Relaxed point defects in Cd4SeS3 (Pmn21)

Each is one defect in a periodic cell, named by the atoms that it adds and removes. Nearby atoms may have rearranged, and its site needn't be the most stable one. Unless it was free, the lattice is the bulk crystal's, which may come from another functional.

One interstitial O atom (Cd24OS18Se6, charge -2), relaxed in r2SCAN:
49
Lattice="0 7.2862 -6.8428 8.4139 0 -6.8428 -8.4139 -7.2862 -6.8428" pbc="T T T"
Cd 0.022 -1.292 -17.265
Cd 2.187 2.399 -17.1
S -2.186 -2.316 -16.502
Se -0.024 1.206 -16.264
O 0.075 -3.754 -14.666
Cd -1.676 -2.703 -13.943
Cd 1.784 -2.678 -13.891
Cd 0.037 -5.748 -13.782
Cd -4.1 1.148 -13.699
Cd 4.238 1.207 -13.733
Cd 6.414 4.906 -13.743
Cd 0.042 1.217 -13.616
Se -3.968 -1.393 -13.068
S 2.158 2.445 -12.881
S -2.055 2.461 -12.875
S -2.254 -4.976 -12.758
S 0.023 -1.102 -12.738
Cd -4.087 -1.183 -10.448
Cd -2.22 -4.843 -10.27
Cd 0.018 -1.263 -10.257
Cd 4.194 -1.178 -10.28
Cd -2.145 2.447 -10.336
Cd 2.194 2.453 -10.333
Cd 6.328 2.534 -10.305
Cd 4.129 6.198 -10.276
Cd -6.413 -4.714 -10.226
S -6.188 -2.274 -9.629
S 2.128 -2.454 -9.459
S 4.24 1.247 -9.467
S -2.152 4.835 -9.471
S 2.101 4.841 -9.478
S -4.324 -5.988 -9.406
S -2.09 -2.43 -9.44
S -4.141 1.183 -9.435
Se 0.026 1.249 -9.391
Cd 2.039 -2.475 -6.936
Cd -2.194 -2.439 -6.908
Cd 4.097 1.329 -6.902
Cd 2.073 4.915 -6.891
Cd -0.029 1.214 -6.722
Se -4.394 -1.286 -6.077
S -0.055 -1.28 -6.136
Se 4.162 -1.194 -6.095
S -2.133 2.481 -6.053
S 0.03 6.219 -6.144
S 2.028 2.5 -6.004
S -6.09 -4.99 -5.894
Cd -0.02 -1.426 -3.593
Se -0.048 1.029 -2.798

One interstitial O atom (Cd24OS18Se6, charge +2), loosely relaxed in r2SCAN:
49
Lattice="0 7.2862 -6.8428 8.4139 0 -6.8428 -8.4139 -7.2862 -6.8428" pbc="T T T"
Cd 2.219 2.425 -17.425
Cd 0.055 -1.18 -17.192
S -2.075 -2.337 -16.388
Se 0.059 1.354 -16.388
Cd 1.566 -2.729 -13.977
Cd -2.243 -2.48 -13.861
Cd -4.241 1.214 -13.899
Cd -0.105 1.217 -13.776
Cd 4.096 1.398 -13.829
Cd -0.146 -6.204 -13.7
Cd 6.399 4.666 -13.627
S -0.191 -1.21 -13.061
Cd 1.989 4.813 -12.988
S -2.11 -4.821 -12.902
Se -4.31 -1.216 -12.895
S -2.194 2.377 -12.912
S 1.995 2.342 -12.844
O 2.864 -1.887 -12.199
S 2.46 -2.202 -10.572
Cd -0.04 -1.214 -10.55
Cd -6.284 -4.782 -10.359
Cd -2.147 -4.754 -10.376
Cd -2.164 2.411 -10.38
Cd -4.151 -1.161 -10.259
Cd 2.097 2.403 -10.274
Cd 6.259 2.557 -10.329
Cd 4.261 6.158 -10.323
Cd 4.66 -0.936 -9.723
S -4.204 -5.998 -9.578
S 2.153 4.871 -9.591
S -6.268 -2.375 -9.512
S -2.044 -2.371 -9.486
S -4.245 1.27 -9.488
Se -0.037 1.152 -9.447
S 4.213 1.435 -9.317
S -1.963 4.722 -9.332
Cd -2.053 -2.599 -6.986
Cd 1.997 4.83 -7.022
Cd -0.018 1.163 -6.81
Cd 4.14 1.41 -6.769
S -6.397 -5.005 -6.236
Se 4.215 -1.202 -6.192
S 1.992 2.472 -6.054
S -0.143 -1.241 -5.988
S -2.167 2.284 -6.014
S -0.029 5.997 -6.042
Se -3.897 -1.01 -5.698
Cd -0.001 -1.24 -3.411
Se -0.035 1.256 -2.645

One interstitial O atom (Cd24OS18Se6, charge -1, atomic moments summing to 0.8 μB), relaxed in r2SCAN:
49
Lattice="0 7.2862 -6.8428 8.4139 0 -6.8428 -8.4139 -7.2862 -6.8428" pbc="T T T"
Cd 0.018 -1.288 -17.255
Cd 2.212 2.445 -17.063
S -2.181 -2.317 -16.476
Se 0.001 1.205 -16.286
O 0.031 -3.922 -14.687
Cd -1.778 -2.761 -13.96
Cd 1.847 -2.764 -13.952
Cd 6.359 4.879 -13.763
Cd -4.098 1.167 -13.685
Cd 4.21 1.19 -13.736
Cd 0.017 -5.895 -13.572
Cd 0.042 1.132 -13.641
Se -3.988 -1.366 -13.01
S 0.031 -1.269 -12.861
S -2.025 2.437 -12.887
S 2.12 2.42 -12.891
S -2.256 -4.975 -12.727
Cd -6.272 -4.712 -10.381
Cd -4.077 -1.15 -10.381
Cd 6.249 2.556 -10.386
Cd 0.023 -1.313 -10.34
Cd 4.172 -1.161 -10.294
Cd -2.119 2.505 -10.345
Cd 2.161 2.502 -10.343
Cd 4.138 6.211 -10.274
Cd -2.197 -4.813 -10.221
S -6.199 -2.298 -9.625
Se 0.022 1.208 -9.471
S 4.218 1.273 -9.496
S -2.138 4.906 -9.482
S 2.086 4.899 -9.478
S -4.293 -5.984 -9.395
S -2.072 -2.408 -9.411
S 2.118 -2.424 -9.427
S -4.119 1.227 -9.439
Cd 1.987 -2.474 -6.894
Cd -2.137 -2.428 -6.862
Cd 4.121 1.296 -6.94
Cd 2.101 4.921 -6.904
Cd -0.032 1.206 -6.812
Se -4.381 -1.308 -6.089
Se 4.146 -1.206 -6.084
S -2.133 2.457 -6.097
S 2.041 2.484 -6.094
S 0.011 6.139 -6.133
S -0.048 -1.22 -6.021
S -6.121 -4.989 -5.878
Cd -0.017 -1.235 -3.462
Se -0.016 1.298 -2.671

One interstitial O atom (Cd24OS18Se6, charge +1, atomic moments summing to 0.7 μB), loosely relaxed in r2SCAN:
49
Lattice="0 7.2862 -6.8428 8.4139 0 -6.8428 -8.4139 -7.2862 -6.8428" pbc="T T T"
Cd 0.011 -1.306 -17.207
Cd 2.156 2.461 -17.207
S -2.128 -2.438 -16.454
Se 0 1.196 -16.339
Cd -2.189 -2.744 -13.993
Cd 2.218 -2.722 -13.998
Cd -4.169 1.247 -13.798
Cd 4.183 1.302 -13.82
Cd 0.008 1.574 -13.768
Cd 6.389 4.814 -13.81
Cd 0.013 -6.166 -13.71
O 0.009 -1.958 -13.556
S -2.071 -4.952 -12.88
Se -4.069 -1.249 -12.943
Se 4.015 -1.173 -12.881
S -2.16 2.511 -12.887
S 2.153 2.516 -12.882
S -0.038 -0.747 -12.537
Cd -6.245 -4.857 -10.432
Cd 6.263 2.437 -10.441
Cd -2.159 -4.822 -10.341
Cd -4.154 -1.159 -10.3
Cd -2.173 2.512 -10.337
Cd 2.185 2.512 -10.335
Cd 4.178 6.131 -10.276
Cd 4.183 -1.156 -10.222
Cd -0.022 -1.301 -9.954
S -6.261 -2.435 -9.62
S -4.21 -6.033 -9.487
S -4.209 1.245 -9.511
Se 0.002 1.283 -9.484
S 4.217 1.269 -9.496
S -2.121 4.905 -9.509
S 2.103 4.899 -9.484
S -2.163 -2.46 -9.401
S 2.128 -2.456 -9.445
Cd 4.213 1.264 -6.956
Cd 2.068 -2.39 -6.889
Cd 2.105 4.843 -6.938
Cd -2.179 -2.363 -6.841
Cd 0.009 1.219 -6.823
S -6.302 -4.953 -6.062
S -0.038 -1.219 -6.081
Se 4.249 -1.204 -6.073
S -2.115 2.416 -6.126
S 2.125 2.434 -6.118
S 0.033 6.005 -6.067
Cd 0.002 -1.26 -3.526
Se 0.004 1.242 -2.661

One interstitial O atom (Cd48OS36Se12), relaxed in r2SCAN:
97
Lattice="8.4139 7.2862 -6.8428 -8.4139 7.2862 -6.8428 0 14.5725 6.8428" pbc="T T T"
Cd 0.003 13.263 -10.358
Cd 0.005 20.546 -10.074
S -2.108 12.139 -9.488
S 2.113 12.14 -9.48
Se -0.001 15.757 -9.473
Se 0.003 23.123 -9.452
Cd -6.307 11.935 -7.082
Cd 6.311 11.933 -7.082
Cd -4.177 8.546 -6.934
Cd 4.181 8.545 -6.938
Cd -2.083 12.13 -6.94
Cd 2.098 12.137 -6.927
Cd -4.258 15.842 -6.939
Cd 4.258 15.855 -6.94
Cd -2.079 19.363 -6.866
Cd 2.077 19.365 -6.867
Cd 0.005 8.485 -6.836
Cd -0.004 15.756 -6.819
Cd 0.003 23.059 -6.793
S -2.089 9.731 -6.084
S 2.099 9.733 -6.081
Se -4.302 13.334 -6.104
S 0.001 13.312 -6.09
Se 4.317 13.34 -6.097
S -2.123 16.959 -6.065
S 2.116 16.963 -6.062
S -0.003 20.61 -6.071
S -2.085 24.313 -6.054
S 2.092 24.312 -6.053
S 0.005 27.896 -6.066
S -6.295 9.638 -6.04
S 6.299 9.636 -6.041
Cd 6.273 17.05 -3.554
Cd -6.269 17.054 -3.554
Cd 0.004 5.958 -3.476
Cd -4.236 6.102 -3.453
Cd 4.238 6.105 -3.453
Cd -6.254 9.727 -3.497
Cd 6.253 9.725 -3.496
Cd -2.162 9.762 -3.536
Cd 2.166 9.767 -3.533
Cd -0.005 13.28 -3.544
Cd -4.25 13.383 -3.453
Cd -2.173 17.029 -3.521
Cd 2.169 17.033 -3.514
Cd -0.002 20.568 -3.526
Cd -2.161 24.325 -3.508
Cd 2.164 24.326 -3.505
Cd 4.253 13.385 -3.439
Cd -4.203 20.68 -3.386
Cd 4.208 20.678 -3.391
S -2.148 4.823 -2.758
S 2.154 4.822 -2.758
Se 0.004 8.493 -2.684
S -2.129 12.164 -2.688
S 2.126 12.169 -2.683
S -4.234 15.809 -2.677
Se -0.003 15.778 -2.676
S 4.236 15.815 -2.668
S -6.305 19.441 -2.662
S -2.106 19.421 -2.66
S 2.108 19.427 -2.66
S 6.313 19.439 -2.666
S -4.187 8.512 -2.648
S 4.188 8.51 -2.644
S -6.262 12.094 -2.574
S 6.271 12.09 -2.573
S -4.207 23.107 -2.636
Se 0 23.063 -2.648
S 4.215 23.106 -2.641
Cd 0.006 8.739 -0.068
Cd -2.089 12.222 -0.139
Cd 2.091 12.225 -0.135
Cd -4.238 15.905 -0.134
Cd 4.243 15.907 -0.127
Cd -6.373 19.396 -0.124
Cd -2.016 19.403 -0.109
Cd 2.024 19.405 -0.108
Cd 6.384 19.396 -0.129
Cd 0.005 1.173 0.007
Cd 0 15.764 -0.027
O 0.002 5.279 0.1
S -2.098 17.003 0.718
S 2.099 17.002 0.717
Se -4.199 20.624 0.745
Se 4.207 20.621 0.744
S 2.144 9.849 0.753
S -2.134 9.851 0.752
Se -4.23 13.431 0.798
S 0 13.359 0.763
Se 4.231 13.434 0.803
S 0.004 20.636 0.797
S -0.003 6.559 1.164
Cd 0.005 13.296 3.312
Cd -2.151 16.994 3.255
Cd 2.165 16.994 3.252
Se 0.007 15.787 4.193
